Relaxed structures from a DFT study of these cases:
- the reaction Hf(NMe2)4 → C8H23HfN4* + H* (by C-H scission; Hf(NMe2)4 = tetrakis(dimethylamido)hafnium) at a full inhibitor layer of pyridine (bound by pyridine → C5H4N* + ½ H2; 4.7 per nm²), less one molecule per cell, on bare Cu(111)
- tetrakis(dimethylamido)hafnium adsorbed on a full inhibitor layer of pyridine (bound by pyridine → C5H4N* + ½ H2; 4.7 per nm²), less one molecule per cell, on bare Cu(111)
- the reaction Hf(NMe2)4 → Hf(NMe2)3* + NMe2* (Hf(NMe2)4 = tetrakis(dimethylamido)hafnium) at a full inhibitor layer of pyridine (bound by pyridine → C5H4N* + ½ H2; 4.7 per nm²), less one molecule per cell, on bare Cu(111)
- the reaction [C5H4N]* + Hf(NMe2)4 → NMe2* + [C5H4N]Hf(NMe2)3* (Hf(NMe2)4 = tetrakis(dimethylamido)hafnium) at a full inhibitor layer of pyridine (bound by pyridine → C5H4N* + ½ H2; 4.7 per nm²), less one molecule per cell, on bare Cu(111)
- the reaction Hf(NMe2)4 → Hf(NMe2)3* + NMe2* (Hf(NMe2)4 = tetrakis(dimethylamido)hafnium) at a full inhibitor layer of pyridine (bound by pyridine → C5H4N* + ½ H2; 4.7 per nm²) on bare Cu(111)
- the reaction Hf(NMe2)4 → C8H23HfN4* + H* (by C-H scission; Hf(NMe2)4 = tetrakis(dimethylamido)hafnium) at a full inhibitor layer of pyridine (bound by pyridine → C5H4N* + ½ H2; 4.7 per nm²) on bare Cu(111)
- tetrakis(dimethylamido)hafnium adsorbed on a full inhibitor layer of pyridine (bound by pyridine → C5H4N* + ½ H2; 4.7 per nm²) on bare Cu(111)
- the reaction [C5H4N]* + Hf(NMe2)4 → NMe2* + [C5H4N]Hf(NMe2)3* (Hf(NMe2)4 = tetrakis(dimethylamido)hafnium) at a full inhibitor layer of pyridine (bound by pyridine → C5H4N* + ½ H2; 4.7 per nm²) on bare Cu(111)

They can include metastable forms and reference structures, such as a clean host or a free molecule. Learned potentials proposed many of the starting structures, and made any amorphous part.

A slab (C43Cu108H52HfN11), relaxed in r2SCAN+rVV10 with the first 54 atoms held:
215
Lattice="13.0813 0 0 -6.5407 11.3288 0 0 0 30" pbc="T T F"
Cu 2.907 0 6
Cu 7.267 0 6
Cu 11.628 0 6
Cu 0.727 1.259 6
Cu 5.087 1.259 6
Cu 9.448 1.259 6
Cu -1.454 2.518 6
Cu 2.907 2.518 6
Cu 7.267 2.518 6
Cu 0.727 3.776 6
Cu 5.087 3.776 6
Cu 9.448 3.776 6
Cu -1.454 5.035 6
Cu 2.907 5.035 6
Cu 7.267 5.035 6
Cu -3.634 6.294 6
Cu 0.727 6.294 6
Cu 5.087 6.294 6
Cu -1.454 7.553 6
Cu 2.907 7.553 6
Cu 7.267 7.553 6
Cu -3.634 8.811 6
Cu 0.727 8.811 6
Cu 5.087 8.811 6
Cu -5.814 10.07 6
Cu -1.453 10.07 6
Cu 2.907 10.07 6
Cu 1.454 0 8.056
Cu 5.814 0 8.056
Cu 10.174 0 8.056
Cu -0.727 1.259 8.056
Cu 3.634 1.259 8.056
Cu 7.994 1.259 8.056
Cu 1.454 2.518 8.056
Cu 5.814 2.518 8.056
Cu 10.174 2.518 8.056
Cu -0.727 3.776 8.056
Cu 3.634 3.776 8.056
Cu 7.994 3.776 8.056
Cu -2.907 5.035 8.056
Cu 1.454 5.035 8.056
Cu 5.814 5.035 8.056
Cu -0.727 6.294 8.056
Cu 3.634 6.294 8.056
Cu 7.994 6.294 8.056
Cu -2.907 7.553 8.056
Cu 1.454 7.553 8.056
Cu 5.814 7.553 8.056
Cu -5.087 8.811 8.056
Cu -0.727 8.811 8.056
Cu 3.634 8.811 8.056
Cu -2.907 10.07 8.056
Cu 1.454 10.07 8.056
Cu 5.814 10.07 8.056
Cu 2.175 1.248 10.049
Cu 0.002 0.02 10.099
Cu 8.705 0.009 10.141
Cu 6.546 1.24 10.055
Cu 10.899 1.241 10.14
Cu 8.743 2.499 10.107
Cu 2.185 3.762 10.134
Cu 6.525 3.776 10.136
Cu 10.9 3.77 10.054
Cu 0.004 5.01 10.103
Cu 4.361 5 10.088
Cu 8.715 5.008 10.137
Cu -2.21 6.304 10.101
Cu 2.158 6.279 10.071
Cu 8.697 7.527 10.051
Cu -0.015 7.56 10.099
Cu 4.377 7.554 10.096
Cu -2.178 8.786 10.124
Cu 2.158 8.809 10.076
Cu 6.529 8.792 10.139
Cu -4.395 10.051 10.075
Cu 4.384 10.062 10.106
Cu -2.165 11.311 10.09
Cu -0.003 2.513 10.16
Cu 4.368 2.492 10.151
Cu 6.522 6.264 10.151
Cu -0.016 10.052 10.154
Cu 7.298 2.479 12.048
Cu 2.888 7.565 12.036
Cu -3.644 11.272 12.032
Cu 2.935 2.408 12.135
Cu -1.478 5.068 12.055
Cu 2.89 5.097 12.118
Cu 0.694 6.313 12.106
Cu -3.7 8.795 12.062
Cu 2.931 10.047 12.073
Cu -5.811 10.106 12.142
Cu 11.693 0.041 12.163
Cu 9.405 1.14 12.227
Cu 5.154 1.211 12.161
Cu 0.798 1.277 12.197
Cu -1.456 2.586 12.159
Cu 5.095 3.662 12.239
Cu 9.518 3.769 12.174
Cu 0.704 3.886 12.23
Cu 7.271 4.907 12.22
Cu 5.031 6.258 12.154
Cu 9.417 6.33 12.151
Cu -1.484 7.489 12.232
Cu 7.266 7.543 12.159
Cu 5.067 8.73 12.219
Cu 0.807 8.84 12.186
Cu -1.569 9.955 12.183
Cu 0.689 11.327 12.212
C 1.807 2.107 13.818
C 10.445 2.901 13.827
C 4.012 5.493 13.777
C 6.032 0.333 13.855
C 8.005 6.87 13.854
C 5.628 10.71 13.934
C -0.649 7.489 13.998
N -1.364 10.61 14.049
N 9.757 1.744 14.093
N 1.219 3.32 14.075
N 4.63 4.306 14.089
N 7.735 5.541 14.066
N 0.463 8.281 14.065
N 5.458 9.361 14.08
H 3.054 7.229 14.588
H 2.744 0.398 14.716
H -1.54 4.506 14.717
C 3.549 6.296 14.833
H -4.494 8.705 14.796
C 2.285 1.36 14.909
H 7.164 1.844 14.861
C 10.962 3.616 14.92
C 6.489 1.008 14.999
H -0.524 1.211 14.989
C 8.404 7.647 14.955
C 12.424 0.14 15.085
H -2.069 6.397 15.182
C -1.159 6.982 15.207
C 1.055 8.57 15.229
H 1.923 9.223 15.169
C 9.586 1.304 15.337
C 1.114 3.793 15.318
H 7.715 3.917 15.335
C 7.899 4.985 15.269
H 5.478 7.693 15.282
C 5.566 8.77 15.273
H -2.476 9.418 15.296
C -1.789 10.256 15.259
H 9.071 0.355 15.442
C 4.798 3.937 15.359
H 0.674 4.781 15.422
H 5.258 2.97 15.517
C 2.148 1.83 16.205
C 10.748 3.19 16.223
C 3.76 5.933 16.152
C 8.527 7.084 16.217
C 6.095 0.615 16.27
C 5.941 10.87 16.334
C 10.039 2.014 16.443
C 1.552 3.069 16.418
C 4.402 4.732 16.425
C 8.288 5.722 16.377
C -0.542 7.263 16.417
C 0.592 8.071 16.435
C 5.786 9.492 16.435
C -1.349 10.896 16.41
H 2.507 1.238 17.041
H 3.437 6.58 16.961
H 6.48 1.128 17.146
H -1.939 3.763 17.057
H -4.265 7.697 17.065
H 12.657 0.146 17.219
H 8.405 5.231 17.334
H -0.952 6.872 17.345
H 9.868 1.627 17.441
H 1.446 3.485 17.413
H 4.581 4.414 17.446
H 1.091 8.333 17.36
H 5.852 8.974 17.385
H -1.692 10.564 17.383
H 6.696 3.332 17.866
H 4.344 2.349 18.238
H 1.83 5.86 18.33
H 3.125 8.062 18.504
H 6.378 6.594 18.684
C 6.742 3.367 18.967
H 7.439 4.162 19.244
H 7.175 2.412 19.306
C 4.54 2.496 19.312
C 2.083 5.718 19.391
H 8.008 6.695 19.356
C 6.963 6.996 19.526
H 6.92 8.094 19.451
N 5.444 3.599 19.563
H 2.131 4.638 19.571
C 3.29 7.788 19.558
H 4.946 1.548 19.7
H 3.576 2.661 19.804
N 3.334 6.354 19.753
H 4.23 8.247 19.873
H 1.244 6.112 19.986
H 2.478 8.25 20.141
Hf 4.869 5.286 20.577
N 6.457 6.517 20.796
H 8.263 6.735 21.871
C 7.204 7.028 21.921
H 7.174 8.127 21.96
N 4.208 4.669 22.397
H 5.583 3.081 22.486
H 2.675 6.087 22.613
H 6.79 6.645 22.854
C 4.774 3.519 23.076
H 4.019 2.734 23.242
C 3.112 5.243 23.152
H 2.315 4.506 23.332
H 5.181 3.79 24.06
H 3.445 5.605 24.136

A slab (C43Cu108H52HfN11), relaxed in r2SCAN+rVV10 with the first 54 atoms held:
215
Lattice="13.0813 0 0 -6.5407 11.3288 0 0 0 30" pbc="T T F"
Cu 2.907 0 6
Cu 7.267 0 6
Cu 11.628 0 6
Cu 0.727 1.259 6
Cu 5.087 1.259 6
Cu 9.448 1.259 6
Cu -1.454 2.518 6
Cu 2.907 2.518 6
Cu 7.267 2.518 6
Cu 0.727 3.776 6
Cu 5.087 3.776 6
Cu 9.448 3.776 6
Cu -1.454 5.035 6
Cu 2.907 5.035 6
Cu 7.267 5.035 6
Cu -3.634 6.294 6
Cu 0.727 6.294 6
Cu 5.087 6.294 6
Cu -1.454 7.553 6
Cu 2.907 7.553 6
Cu 7.267 7.553 6
Cu -3.634 8.811 6
Cu 0.727 8.811 6
Cu 5.087 8.811 6
Cu -5.814 10.07 6
Cu -1.453 10.07 6
Cu 2.907 10.07 6
Cu 1.454 0 8.056
Cu 5.814 0 8.056
Cu 10.174 0 8.056
Cu -0.727 1.259 8.056
Cu 3.634 1.259 8.056
Cu 7.994 1.259 8.056
Cu 1.454 2.518 8.056
Cu 5.814 2.518 8.056
Cu 10.174 2.518 8.056
Cu -0.727 3.776 8.056
Cu 3.634 3.776 8.056
Cu 7.994 3.776 8.056
Cu -2.907 5.035 8.056
Cu 1.454 5.035 8.056
Cu 5.814 5.035 8.056
Cu -0.727 6.294 8.056
Cu 3.634 6.294 8.056
Cu 7.994 6.294 8.056
Cu -2.907 7.553 8.056
Cu 1.454 7.553 8.056
Cu 5.814 7.553 8.056
Cu -5.087 8.811 8.056
Cu -0.727 8.811 8.056
Cu 3.634 8.811 8.056
Cu -2.907 10.07 8.056
Cu 1.454 10.07 8.056
Cu 5.814 10.07 8.056
Cu 2.175 1.249 10.044
Cu 0.002 0.021 10.094
Cu 8.708 0.012 10.139
Cu 6.546 1.24 10.052
Cu 10.899 1.245 10.137
Cu 4.367 2.49 10.145
Cu 8.744 2.501 10.105
Cu 2.185 3.764 10.137
Cu 6.525 3.776 10.13
Cu 10.899 3.775 10.052
Cu 0.004 5.011 10.106
Cu 4.36 5.002 10.09
Cu 8.713 5.012 10.139
Cu -2.214 6.307 10.105
Cu 2.16 6.28 10.073
Cu 8.698 7.529 10.051
Cu -0.015 7.56 10.099
Cu 4.378 7.555 10.097
Cu -2.176 8.788 10.127
Cu 2.16 8.81 10.075
Cu 6.53 8.79 10.144
Cu -4.396 10.051 10.072
Cu 4.384 10.061 10.103
Cu -2.164 11.31 10.09
Cu -0.005 2.518 10.158
Cu 6.521 6.266 10.154
Cu -0.015 10.051 10.154
Cu 7.296 2.478 12.041
Cu 2.89 7.566 12.04
Cu -3.645 11.273 12.027
Cu 2.932 2.406 12.129
Cu -1.478 5.072 12.055
Cu 2.889 5.102 12.124
Cu 0.696 6.313 12.107
Cu -3.697 8.802 12.06
Cu 2.935 10.049 12.071
Cu -5.811 10.106 12.14
Cu 7.237 -0.001 12.203
Cu 11.69 0.04 12.152
Cu 9.411 1.145 12.225
Cu 5.155 1.207 12.157
Cu 0.792 1.28 12.18
Cu -1.458 2.592 12.156
Cu 5.086 3.657 12.222
Cu 9.513 3.774 12.168
Cu 0.705 3.887 12.241
Cu 7.26 4.904 12.213
Cu 5.03 6.261 12.161
Cu 9.412 6.338 12.165
Cu -1.483 7.495 12.235
Cu 7.274 7.542 12.168
Cu 5.072 8.73 12.226
Cu 0.809 8.841 12.181
Cu -1.566 9.962 12.195
C 6.062 0.341 13.849
C 1.82 2.101 13.804
C 10.431 2.922 13.822
C 4.056 5.505 13.787
C 8.039 6.825 13.853
C 5.617 10.713 13.921
C -0.645 7.505 14
N 9.764 1.754 14.091
N 1.215 3.3 14.09
N 4.6 4.276 14.064
N 7.696 5.513 14.067
N 0.476 8.284 14.06
N 5.462 9.365 14.089
N -1.338 10.625 14.063
H 3.119 7.231 14.645
H 2.731 0.358 14.663
H -1.588 4.554 14.703
H 7.203 1.866 14.82
H -4.4 8.636 14.802
H -0.554 1.238 14.939
C 2.262 1.312 14.879
C 10.931 3.653 14.911
C 3.566 6.267 14.862
C 6.531 1.032 14.978
C 8.437 7.59 14.962
C 12.412 0.167 15.056
H -2.074 6.438 15.197
C -1.155 7.011 15.213
C 1.082 8.566 15.218
H 1.959 9.206 15.15
C 9.602 1.316 15.336
C 1.06 3.718 15.347
C 4.675 3.824 15.317
H 7.54 3.906 15.344
C 7.785 4.961 15.277
H 5.509 7.715 15.32
C 5.592 8.795 15.29
H -2.444 9.458 15.34
C -1.752 10.291 15.283
H 9.106 0.357 15.445
H 5.075 2.826 15.44
H 0.611 4.698 15.477
C 2.07 1.723 16.188
C 10.721 3.23 16.216
C 3.681 5.818 16.166
C 8.49 7.032 16.231
C 6.146 0.662 16.258
C 5.961 10.918 16.312
C 10.039 2.04 16.439
C 1.46 2.947 16.432
C 4.256 4.574 16.405
C 8.175 5.686 16.394
C -0.529 7.287 16.419
C 0.621 8.075 16.429
C 5.833 9.54 16.435
C -1.298 10.946 16.42
H 2.395 1.091 17.007
H -1.983 3.818 17.048
H 3.332 6.429 16.993
H 6.535 1.194 17.122
H -4.301 7.637 17.086
H 12.682 0.209 17.184
H -0.943 6.909 17.349
H 1.133 8.328 17.35
H 9.874 1.654 17.439
H 1.313 3.318 17.439
H 4.356 4.18 17.411
H 8.23 5.199 17.36
H 5.932 9.044 17.392
H -1.636 10.63 17.4
H 5.655 6.828 17.74
H 4.236 1.91 18.288
H 1.616 5.816 18.32
H 3.636 8.218 18.376
H 0.159 4.905 18.727
C 5.751 6.613 18.812
H 6.231 5.636 18.894
H 6.382 3.015 19.125
C 0.914 5.599 19.131
H 2.739 2.266 19.166
H 6.435 7.363 19.242
C 3.814 2.12 19.284
H 0.387 6.536 19.378
C 3.816 7.903 19.416
N 4.472 6.613 19.488
H 3.971 1.218 19.898
N 4.417 3.286 19.885
H 2.848 7.878 19.928
H 4.421 8.693 19.888
C 5.842 3.113 20.082
N 1.592 5.042 20.281
Hf 3.622 5.062 20.489
H 6.27 3.97 20.615
H 6.066 2.215 20.679
H -0.062 3.935 20.998
C 0.657 4.698 21.332
H 0.074 5.572 21.662
H 1.182 4.303 22.205
H 4.724 7.26 22.436
N 4.093 5.262 22.462
H 3.595 3.252 22.829
C 4.62 6.428 23.135
C 3.957 4.137 23.363
H 5.611 6.232 23.572
H 4.918 3.868 23.827
H 3.965 6.756 23.957
H 3.248 4.347 24.179

A slab (C43Cu108H52HfN11), relaxed in r2SCAN+rVV10 with the first 54 atoms held:
215
Lattice="13.0813 0 0 -6.5407 11.3288 0 0 0 30" pbc="T T F"
Cu 2.907 0 6
Cu 7.267 0 6
Cu 11.628 0 6
Cu 0.727 1.259 6
Cu 5.087 1.259 6
Cu 9.448 1.259 6
Cu -1.454 2.518 6
Cu 2.907 2.518 6
Cu 7.267 2.518 6
Cu 0.727 3.776 6
Cu 5.087 3.776 6
Cu 9.448 3.776 6
Cu -1.454 5.035 6
Cu 2.907 5.035 6
Cu 7.267 5.035 6
Cu -3.634 6.294 6
Cu 0.727 6.294 6
Cu 5.087 6.294 6
Cu -1.454 7.553 6
Cu 2.907 7.553 6
Cu 7.267 7.553 6
Cu -3.634 8.811 6
Cu 0.727 8.811 6
Cu 5.087 8.811 6
Cu -5.814 10.07 6
Cu -1.453 10.07 6
Cu 2.907 10.07 6
Cu 1.454 0 8.056
Cu 5.814 0 8.056
Cu 10.174 0 8.056
Cu -0.727 1.259 8.056
Cu 3.634 1.259 8.056
Cu 7.994 1.259 8.056
Cu 1.454 2.518 8.056
Cu 5.814 2.518 8.056
Cu 10.174 2.518 8.056
Cu -0.727 3.776 8.056
Cu 3.634 3.776 8.056
Cu 7.994 3.776 8.056
Cu -2.907 5.035 8.056
Cu 1.454 5.035 8.056
Cu 5.814 5.035 8.056
Cu -0.727 6.294 8.056
Cu 3.634 6.294 8.056
Cu 7.994 6.294 8.056
Cu -2.907 7.553 8.056
Cu 1.454 7.553 8.056
Cu 5.814 7.553 8.056
Cu -5.087 8.811 8.056
Cu -0.727 8.811 8.056
Cu 3.634 8.811 8.056
Cu -2.907 10.07 8.056
Cu 1.454 10.07 8.056
Cu 5.814 10.07 8.056
Cu 2.185 1.245 10.047
Cu 10.892 3.762 10.05
Cu 0.004 0.01 10.086
Cu 6.552 1.25 10.055
Cu 10.89 1.238 10.125
Cu 0.008 2.505 10.128
Cu 8.743 2.489 10.102
Cu 2.174 3.761 10.144
Cu 6.522 3.782 10.137
Cu 0.012 5.002 10.11
Cu 4.365 5.017 10.114
Cu 8.71 5.021 10.128
Cu -2.185 6.287 10.068
Cu 2.139 6.287 10.07
Cu 4.37 7.537 10.085
Cu 8.674 7.53 10.08
Cu -0.022 7.569 10.112
Cu -2.174 8.79 10.125
Cu 2.168 8.835 10.104
Cu 6.527 8.796 10.09
Cu -4.363 10.027 10.086
Cu -0.015 10.072 10.132
Cu 4.35 10.066 10.102
Cu -2.165 11.32 10.095
Cu 4.358 2.502 10.153
Cu 6.515 6.263 10.157
Cu 2.187 11.318 10.224
Cu 7.3 2.519 12.044
Cu -1.478 4.992 12.042
Cu 2.883 7.559 12.021
Cu -3.641 11.256 12.04
Cu 11.723 0.014 12.13
Cu 0.811 1.23 12.149
Cu 5.16 1.242 12.149
Cu -1.444 2.522 12.09
Cu 9.499 3.792 12.135
Cu 2.848 5.084 12.095
Cu -3.634 6.309 12.107
Cu 0.657 6.293 12.146
Cu 5.078 8.813 12.103
Cu 0.769 8.897 12.145
Cu -5.789 10.055 12.097
Cu 7.26 0.057 12.209
Cu 2.926 2.415 12.158
Cu 5.09 3.701 12.235
Cu 7.298 4.972 12.211
Cu 7.186 7.579 12.175
Cu -3.684 8.761 12.16
Cu -1.544 9.98 12.169
Cu 9.464 1.196 12.281
Cu 0.676 3.808 12.274
Cu 4.987 6.316 12.256
Cu -1.463 7.462 12.271
Cu 2.935 10.025 12.296
H -2.964 7.529 13.127
C 6.044 0.395 13.829
C 1.898 2.064 13.839
C 3.893 5.466 13.802
C -0.061 7.125 13.836
C 5.004 10.76 13.948
C 9.83 3.248 13.953
C 6.884 6.927 13.969
N 0.538 8.344 14.031
N -1.291 10.623 14.035
N 0.98 3.039 14.146
N 4.459 4.246 14.068
N 7.213 5.608 14.094
N 9.598 1.922 14.174
N 3.985 9.883 14.198
H 2.703 7.046 14.607
H 3.133 0.513 14.662
H 0.017 0.607 14.825
H 7.093 1.976 14.819
H -0.914 5.446 14.816
C 3.198 6.113 14.837
C 2.406 1.28 14.896
H -2.897 5.135 14.878
C 6.465 1.108 14.966
C -0.411 6.387 14.973
H 6.202 8.664 15.004
C 5.76 11.241 15.031
C 10.06 4.076 15.061
C 6.457 7.62 15.108
C 4.347 3.692 15.278
H 7.408 3.945 15.29
C 7.145 4.996 15.279
H -3.284 7.445 15.327
C 0.767 8.819 15.251
H -2.264 9.346 15.304
H 1.182 9.82 15.298
C -1.668 10.25 15.253
C 9.557 1.43 15.414
H 4.784 2.711 15.393
C 0.531 3.181 15.397
H 9.327 0.377 15.503
C 3.788 9.436 15.45
H -0.248 3.911 15.554
H 3.036 8.674 15.582
H -4.546 9.271 15.618
C 3.116 5.56 16.104
C 6.075 0.728 16.243
C 2.005 1.492 16.205
C 10.049 3.565 16.349
C 3.704 4.321 16.329
C -0.124 6.847 16.251
C 6.338 6.975 16.33
C 5.472 10.87 16.332
C 6.708 5.638 16.423
C -3.344 7.224 16.391
C 0.484 8.091 16.399
C -1.294 10.949 16.394
C 9.782 2.213 16.537
C 1.023 2.441 16.461
C 4.479 9.917 16.548
C -4.483 9.286 16.71
H -2.957 6.286 16.764
H 2.579 6.075 16.894
H 2.447 0.92 17.016
H -3.83 10.109 17.012
H 6.408 1.296 17.107
H -0.36 6.236 17.119
H 7.596 9.477 17.093
H 10.216 4.217 17.204
H 5.954 7.505 17.199
N -3.97 8.024 17.235
H 6.02 11.311 17.16
H 3.648 3.83 17.293
H 6.601 5.074 17.34
H 0.713 8.51 17.372
H -1.62 10.607 17.369
H 9.755 1.763 17.523
H 0.643 2.621 17.46
H 4.236 9.545 17.537
H -1.424 7.967 18.729
H 8.54 3.921 18.854
H -1.017 9.604 19.232
H 5.964 9.745 19.159
H -2.081 4.313 19.343
H 7.4 5.175 19.336
Hf -4.185 7.605 19.31
H -5.406 10.108 19.415
C 8.351 4.7 19.605
C -1.432 8.65 19.588
N 9.419 5.682 19.655
C 6.81 9.584 19.842
H 5.089 7.507 19.948
C -2.401 5.095 20.048
N 7.095 8.171 20.032
H -1.618 5.854 20.086
N -2.774 8.812 20.111
H -0.738 8.252 20.344
H 8.208 4.209 20.579
C 5.968 7.474 20.609
H -2.558 10.815 20.747
H 6.212 6.426 20.792
H 6.574 10.078 20.795
H -2.466 4.628 21.041
C -2.85 9.827 21.136
H -3.866 9.904 21.526
H 5.673 7.919 21.57
H -2.182 9.601 21.98

A slab (C43Cu108H52HfN11, net moment 0.9 μB), relaxed in r2SCAN+rVV10 with the first 54 atoms held:
215
Lattice="13.0813 0 0 -6.5407 11.3288 0 0 0 30" pbc="T T F"
Cu 2.907 0 6
Cu 7.267 0 6
Cu 11.628 0 6
Cu 0.727 1.259 6
Cu 5.087 1.259 6
Cu 9.448 1.259 6
Cu -1.454 2.518 6
Cu 2.907 2.518 6
Cu 7.267 2.518 6
Cu 0.727 3.776 6
Cu 5.087 3.776 6
Cu 9.448 3.776 6
Cu -1.454 5.035 6
Cu 2.907 5.035 6
Cu 7.267 5.035 6
Cu -3.634 6.294 6
Cu 0.727 6.294 6
Cu 5.087 6.294 6
Cu -1.454 7.553 6
Cu 2.907 7.553 6
Cu 7.267 7.553 6
Cu -3.634 8.811 6
Cu 0.727 8.811 6
Cu 5.087 8.811 6
Cu -5.814 10.07 6
Cu -1.453 10.07 6
Cu 2.907 10.07 6
Cu 1.454 0 8.056
Cu 5.814 0 8.056
Cu 10.174 0 8.056
Cu -0.727 1.259 8.056
Cu 3.634 1.259 8.056
Cu 7.994 1.259 8.056
Cu 1.454 2.518 8.056
Cu 5.814 2.518 8.056
Cu 10.174 2.518 8.056
Cu -0.727 3.776 8.056
Cu 3.634 3.776 8.056
Cu 7.994 3.776 8.056
Cu -2.907 5.035 8.056
Cu 1.454 5.035 8.056
Cu 5.814 5.035 8.056
Cu -0.727 6.294 8.056
Cu 3.634 6.294 8.056
Cu 7.994 6.294 8.056
Cu -2.907 7.553 8.056
Cu 1.454 7.553 8.056
Cu 5.814 7.553 8.056
Cu -5.087 8.811 8.056
Cu -0.727 8.811 8.056
Cu 3.634 8.811 8.056
Cu -2.907 10.07 8.056
Cu 1.454 10.07 8.056
Cu 5.814 10.07 8.056
Cu 2.185 1.245 10.045
Cu 0.004 0.011 10.085
Cu 6.554 1.25 10.057
Cu 10.891 1.239 10.123
Cu 0.01 2.507 10.124
Cu 8.745 2.492 10.107
Cu 2.176 3.762 10.142
Cu 6.523 3.78 10.134
Cu 10.89 3.765 10.055
Cu 0.011 5.004 10.113
Cu 4.365 5.015 10.112
Cu 8.711 5.022 10.13
Cu -2.185 6.288 10.072
Cu 2.137 6.287 10.072
Cu 4.37 7.538 10.088
Cu 8.675 7.53 10.078
Cu -0.022 7.57 10.114
Cu -2.174 8.791 10.124
Cu 2.169 8.836 10.099
Cu 6.525 8.797 10.091
Cu -4.365 10.026 10.088
Cu -0.014 10.073 10.132
Cu 4.351 10.064 10.103
Cu -2.165 11.32 10.095
Cu 4.361 2.499 10.151
Cu 6.514 6.263 10.151
Cu 2.189 11.321 10.225
Cu 7.302 2.518 12.048
Cu 2.88 7.561 12.021
Cu -3.641 11.257 12.038
Cu 11.721 0.015 12.128
Cu 0.811 1.232 12.146
Cu -1.44 2.523 12.083
Cu -1.48 4.995 12.051
Cu 2.848 5.087 12.094
Cu -3.637 6.312 12.112
Cu 5.075 8.808 12.116
Cu 0.775 8.9 12.139
Cu -5.792 10.057 12.097
Cu 7.265 0.056 12.214
Cu 5.165 1.235 12.153
Cu 2.929 2.412 12.153
Cu 5.09 3.694 12.227
Cu 9.498 3.8 12.152
Cu 7.289 4.972 12.201
Cu 0.651 6.296 12.154
Cu 7.186 7.579 12.164
Cu -3.684 8.762 12.159
Cu -1.545 9.981 12.166
Cu 9.471 1.204 12.287
Cu 0.677 3.813 12.267
Cu 4.983 6.309 12.25
Cu -1.465 7.466 12.278
Cu 2.942 10.031 12.287
H -2.967 7.531 13.134
C 6.046 0.372 13.838
C 1.899 2.065 13.833
C 3.896 5.446 13.801
C -0.076 7.15 13.846
C 5.031 10.743 13.945
C 9.81 3.269 13.981
C 6.918 6.941 13.965
N 0.562 8.349 14.023
N -1.305 10.612 14.036
N 0.993 3.053 14.13
N 4.464 4.227 14.061
N 7.193 5.612 14.078
N 9.615 1.932 14.176
N 4.042 9.838 14.204
H 2.708 7.023 14.617
H 3.106 0.498 14.67
H 0.012 0.642 14.805
H 7.12 1.93 14.837
C 3.212 6.093 14.843
C 2.392 1.28 14.895
H -0.978 5.511 14.856
C 6.482 1.068 14.978
H -2.975 5.151 14.955
C -0.43 6.431 14.993
H 6.35 8.706 15.024
C 5.781 11.25 15.02
C 10.015 4.083 15.105
C 6.561 7.65 15.116
C 0.83 8.826 15.234
C 4.367 3.672 15.271
H 7.343 3.934 15.256
C 7.128 4.995 15.259
H -2.308 9.342 15.298
H 1.274 9.816 15.265
C -1.684 10.228 15.251
C 9.587 1.414 15.406
H 4.807 2.691 15.382
C 0.544 3.213 15.379
H 9.387 0.353 15.473
H -0.22 3.962 15.527
C 3.863 9.395 15.461
H -3.331 7.466 15.613
H 3.129 8.618 15.602
H -4.669 9.248 15.972
C 3.145 5.54 16.111
C 1.985 1.501 16.201
C 6.106 0.668 16.254
C 3.738 4.303 16.33
C -0.103 6.889 16.261
C 6.46 7.007 16.34
C 5.52 10.87 16.324
C 1.019 2.47 16.447
C 10.016 3.544 16.383
C 6.763 5.653 16.417
C 0.547 8.113 16.39
C -1.274 10.898 16.398
C 9.789 2.181 16.543
C 4.553 9.895 16.551
C -3.271 7.276 16.681
H 2.618 6.055 16.907
H 2.405 0.917 17.014
H -2.891 6.327 17.032
C -4.447 9.324 17.041
H 6.462 1.214 17.123
H -0.351 6.3 17.14
H 6.069 11.321 17.145
H 10.16 4.183 17.25
H 6.149 7.555 17.226
H -3.723 10.133 17.178
H 3.695 3.814 17.296
H 6.678 5.097 17.341
H 0.637 2.66 17.444
H 0.8 8.529 17.358
H -1.579 10.536 17.372
H 9.772 1.713 17.521
H 4.334 9.518 17.544
H -5.376 9.603 17.542
N -3.934 8.063 17.567
H -1.305 8.132 18.82
H 8.425 4.079 18.953
H 7.345 5.388 19.431
H -0.904 9.719 19.484
H -2.209 4.283 19.565
Hf -4.093 7.69 19.605
H 6.182 10.051 19.592
C 8.239 4.829 19.736
C -1.258 8.71 19.749
H -5.163 10.305 19.838
N 9.364 5.725 19.914
C -2.516 5.031 20.314
C 7.03 9.813 20.254
H -1.693 5.737 20.442
H 5.195 7.837 20.371
H -0.489 8.258 20.395
N 7.241 8.383 20.384
N -2.552 8.749 20.399
H 7.988 4.295 20.664
C 6.103 7.727 20.985
H 6.293 6.66 21.113
H 6.83 10.282 21.229
H 10.429 4.496 21.265
H -2.279 10.627 21.335
C -2.55 9.587 21.576
H 5.875 8.144 21.976
H -3.538 9.596 22.043
H -1.829 9.232 22.327
